Relaxed structures from a DFT study of an adlayer of atomic O on Cu(111)

They can include metastable forms and reference structures, such as a clean host or a free molecule. Learned potentials proposed many of the starting structures, and made any amorphous part.

A slab (Cu64O12), relaxed in rev-vdW-DF2 with the first 32 atoms held:
76
Lattice="10.2041 0 0 -5.102 8.837 0 0 0 20" pbc="T T F"
Cu 1.276 0.736 6
Cu 3.826 0.736 6
Cu 6.378 0.736 6
Cu 8.929 0.736 6
Cu 0 2.946 6
Cu 2.551 2.946 6
Cu 5.102 2.946 6
Cu 7.653 2.946 6
Cu -1.276 5.155 6
Cu 1.275 5.155 6
Cu 3.826 5.155 6
Cu 6.378 5.155 6
Cu -2.551 7.364 6
Cu 0 7.364 6
Cu 2.551 7.364 6
Cu 5.102 7.364 6
Cu 0 0 8.083
Cu 2.551 0 8.083
Cu 5.102 0 8.083
Cu 7.653 0 8.083
Cu -1.276 2.209 8.083
Cu 1.275 2.209 8.083
Cu 3.826 2.209 8.083
Cu 6.378 2.209 8.083
Cu -2.551 4.418 8.083
Cu 0 4.418 8.083
Cu 2.551 4.418 8.083
Cu 5.102 4.418 8.083
Cu -3.827 6.628 8.083
Cu -1.276 6.628 8.083
Cu 1.276 6.628 8.083
Cu 3.826 6.628 8.083
Cu -2.544 5.888 10.147
Cu 3.817 8.106 10.136
Cu -0.002 1.491 10.166
Cu 2.54 1.478 10.159
Cu 5.095 1.477 10.163
Cu 7.637 1.489 10.166
Cu -1.283 3.704 10.151
Cu 1.256 3.693 10.153
Cu 3.817 3.689 10.159
Cu 6.378 3.691 10.153
Cu -0.022 5.887 10.151
Cu 2.535 5.883 10.167
Cu 5.1 5.884 10.164
Cu -3.822 8.106 10.164
Cu -1.284 8.097 10.153
Cu 1.253 8.106 10.166
Cu 8.919 0.696 12.234
Cu -0.011 3.034 12.245
Cu 7.644 3.031 12.24
Cu 1.194 5.12 12.245
Cu 6.441 5.122 12.233
Cu -2.494 7.329 12.232
Cu -0.081 7.33 12.239
Cu 2.581 7.392 12.233
Cu 5.052 7.393 12.241
Cu 3.812 0.709 12.297
Cu 2.51 2.97 12.292
Cu 5.119 2.973 12.296
Cu 1.238 0.726 12.352
Cu 6.4 0.723 12.359
Cu 3.819 5.193 12.353
O 2.524 1.476 13.438
O 5.107 1.471 13.435
O -0.123 1.55 13.405
O 7.762 1.555 13.406
O 3.811 3.704 13.438
O 2.424 5.959 13.405
O 5.221 5.957 13.402
O -3.828 7.968 13.403
O 1.258 7.964 13.405
O 0.265 4.265 13.647
O 7.359 4.264 13.641
O -1.292 6.98 13.646
Cu -1.29 5.178 13.85

A slab (Cu64O12), relaxed in rev-vdW-DF2 with the first 32 atoms held:
76
Lattice="10.2041 0 0 -5.102 8.837 0 0 0 20" pbc="T T F"
Cu 1.276 0.736 6
Cu 3.826 0.736 6
Cu 6.378 0.736 6
Cu 8.929 0.736 6
Cu 0 2.946 6
Cu 2.551 2.946 6
Cu 5.102 2.946 6
Cu 7.653 2.946 6
Cu -1.276 5.155 6
Cu 1.275 5.155 6
Cu 3.826 5.155 6
Cu 6.378 5.155 6
Cu -2.551 7.364 6
Cu 0 7.364 6
Cu 2.551 7.364 6
Cu 5.102 7.364 6
Cu 0 0 8.083
Cu 2.551 0 8.083
Cu 5.102 0 8.083
Cu 7.653 0 8.083
Cu -1.276 2.209 8.083
Cu 1.275 2.209 8.083
Cu 3.826 2.209 8.083
Cu 6.378 2.209 8.083
Cu -2.551 4.418 8.083
Cu 0 4.418 8.083
Cu 2.551 4.418 8.083
Cu 5.102 4.418 8.083
Cu -3.827 6.628 8.083
Cu -1.276 6.628 8.083
Cu 1.276 6.628 8.083
Cu 3.826 6.628 8.083
Cu 2.581 1.493 10.139
Cu 5.153 1.492 10.145
Cu 3.839 3.637 10.085
Cu -1.301 3.692 10.148
Cu 5.105 5.84 10.05
Cu 2.577 5.89 10.135
Cu -2.605 5.964 10.081
Cu -3.837 8.14 10.148
Cu 7.735 1.431 10.188
Cu 0.003 1.486 10.248
Cu 1.282 3.592 10.227
Cu -0.16 5.971 10.195
Cu 3.848 8.037 10.151
Cu 1.271 8.119 10.184
Cu -1.312 8.163 10.215
Cu 6.426 3.693 10.265
O 1.14 5.183 11.362
O 5.631 2.036 12.021
Cu 3.928 5.052 12.042
Cu -2.379 4.792 12.114
Cu 5.327 6.942 12.143
Cu 1.728 0.628 12.206
Cu 9.415 0.228 12.288
Cu 8.623 2.483 12.307
Cu 2.744 7.148 12.255
Cu 4.286 0.676 12.425
Cu 2.892 2.816 12.354
Cu 6.746 0.592 12.491
Cu 1.236 4.806 13.177
O 6.328 5.651 13.182
Cu 5.802 3.696 13.447
O -4.115 8.172 13.379
O 3.977 3.918 13.47
O -1.239 5.86 13.637
Cu 0.221 7.026 13.63
Cu -2.662 7.058 13.617
O 1.801 7.955 13.618
O 9.372 1.389 13.717
O 2.076 1.772 13.666
O 7.616 3.411 13.692
O -1.241 8.297 13.713
Cu 0.509 2.478 14.312
Cu -1.086 4.181 14.515
O 0.744 4.239 14.873

A slab (Cu64O12), relaxed in rev-vdW-DF2 with the first 32 atoms held:
76
Lattice="10.2041 0 0 -5.102 8.837 0 0 0 20" pbc="T T F"
Cu 1.276 0.736 6
Cu 3.826 0.736 6
Cu 6.378 0.736 6
Cu 8.929 0.736 6
Cu 0 2.946 6
Cu 2.551 2.946 6
Cu 5.102 2.946 6
Cu 7.653 2.946 6
Cu -1.276 5.155 6
Cu 1.275 5.155 6
Cu 3.826 5.155 6
Cu 6.378 5.155 6
Cu -2.551 7.364 6
Cu 0 7.364 6
Cu 2.551 7.364 6
Cu 5.102 7.364 6
Cu 0 0 8.083
Cu 2.551 0 8.083
Cu 5.102 0 8.083
Cu 7.653 0 8.083
Cu -1.276 2.209 8.083
Cu 1.275 2.209 8.083
Cu 3.826 2.209 8.083
Cu 6.378 2.209 8.083
Cu -2.551 4.418 8.083
Cu 0 4.418 8.083
Cu 2.551 4.418 8.083
Cu 5.102 4.418 8.083
Cu -3.827 6.628 8.083
Cu -1.276 6.628 8.083
Cu 1.276 6.628 8.083
Cu 3.826 6.628 8.083
Cu -0.016 1.473 10.156
Cu 2.566 1.481 10.156
Cu 5.096 1.459 10.156
Cu 7.632 1.461 10.159
Cu -1.283 3.669 10.155
Cu 1.255 3.67 10.158
Cu 3.812 3.683 10.155
Cu 6.392 3.69 10.155
Cu -2.566 5.892 10.155
Cu 0.014 5.9 10.156
Cu 2.544 5.88 10.155
Cu 5.082 5.879 10.159
Cu -3.833 8.088 10.156
Cu -1.297 8.089 10.158
Cu 1.261 8.101 10.155
Cu 3.842 8.11 10.156
Cu 1.203 0.695 12.18
Cu 5.029 2.902 12.181
Cu -1.348 5.113 12.181
Cu 2.479 7.324 12.181
Cu 6.355 0.722 12.326
Cu 8.987 0.709 12.285
Cu 3.831 0.8 12.283
Cu -0.025 2.932 12.324
Cu 2.609 2.917 12.282
Cu 7.657 3.01 12.282
Cu 3.802 5.141 12.321
Cu 6.435 5.127 12.283
Cu 1.28 5.22 12.28
Cu 0.058 7.337 12.282
Cu -2.576 7.35 12.324
Cu 5.107 7.429 12.283
O 2.494 0.098 13.369
O 1.332 2.112 13.368
O 8.859 2.171 13.45
O 6.321 2.307 13.369
O 5.157 4.321 13.367
O 2.481 4.379 13.447
O -0.055 4.517 13.368
O -1.219 6.53 13.368
O 6.309 6.588 13.45
O 3.77 6.724 13.367
O 2.609 8.739 13.372
O -0.069 8.797 13.45

A slab (Cu64O12), relaxed in rev-vdW-DF2 with the first 32 atoms held:
76
Lattice="10.2041 0 0 -5.102 8.837 0 0 0 20" pbc="T T F"
Cu 1.276 0.736 6
Cu 3.826 0.736 6
Cu 6.378 0.736 6
Cu 8.929 0.736 6
Cu 0 2.946 6
Cu 2.551 2.946 6
Cu 5.102 2.946 6
Cu 7.653 2.946 6
Cu -1.276 5.155 6
Cu 1.275 5.155 6
Cu 3.826 5.155 6
Cu 6.378 5.155 6
Cu -2.551 7.364 6
Cu 0 7.364 6
Cu 2.551 7.364 6
Cu 5.102 7.364 6
Cu 0 0 8.083
Cu 2.551 0 8.083
Cu 5.102 0 8.083
Cu 7.653 0 8.083
Cu -1.276 2.209 8.083
Cu 1.275 2.209 8.083
Cu 3.826 2.209 8.083
Cu 6.378 2.209 8.083
Cu -2.551 4.418 8.083
Cu 0 4.418 8.083
Cu 2.551 4.418 8.083
Cu 5.102 4.418 8.083
Cu -3.827 6.628 8.083
Cu -1.276 6.628 8.083
Cu 1.276 6.628 8.083
Cu 3.826 6.628 8.083
Cu 2.518 1.489 10.133
Cu 5.098 1.464 10.147
Cu -1.269 3.698 10.146
Cu 6.363 3.674 10.14
Cu -2.563 5.897 10.141
Cu 0.019 5.906 10.149
Cu -1.287 8.084 10.146
Cu -0.036 1.469 10.161
Cu 7.635 1.458 10.163
Cu 1.281 3.71 10.155
Cu 3.811 3.702 10.19
Cu 2.585 5.918 10.165
Cu 5.075 5.902 10.179
Cu -3.857 8.086 10.183
Cu 1.277 8.09 10.161
Cu 3.805 8.103 10.205
Cu 1.189 0.692 12.211
Cu 3.709 0.699 12.155
Cu 6.386 0.76 12.243
Cu 5.164 2.865 12.233
Cu 7.575 2.899 12.216
Cu 0.064 3.083 12.236
Cu -1.156 5.151 12.234
Cu 1.302 5.247 12.216
Cu 6.369 5.221 12.201
Cu 8.876 0.686 12.295
Cu 2.514 2.913 12.311
Cu -2.58 7.363 12.268
Cu 0.017 7.359 12.305
Cu 5.052 7.367 12.321
Cu 3.891 5.192 12.425
O 5.019 0.072 13.317
O -1.221 2.313 13.292
O -2.518 4.439 13.271
O 1.153 2.122 13.4
O 3.853 2.111 13.355
O 5.319 4.282 13.407
O 2.464 4.444 13.381
O -1.329 6.562 13.419
O 1.425 6.718 13.366
O -3.818 8.131 13.443
O 7.529 0.5 13.743
O 4.223 6.536 13.805
Cu 2.871 7.647 13.938
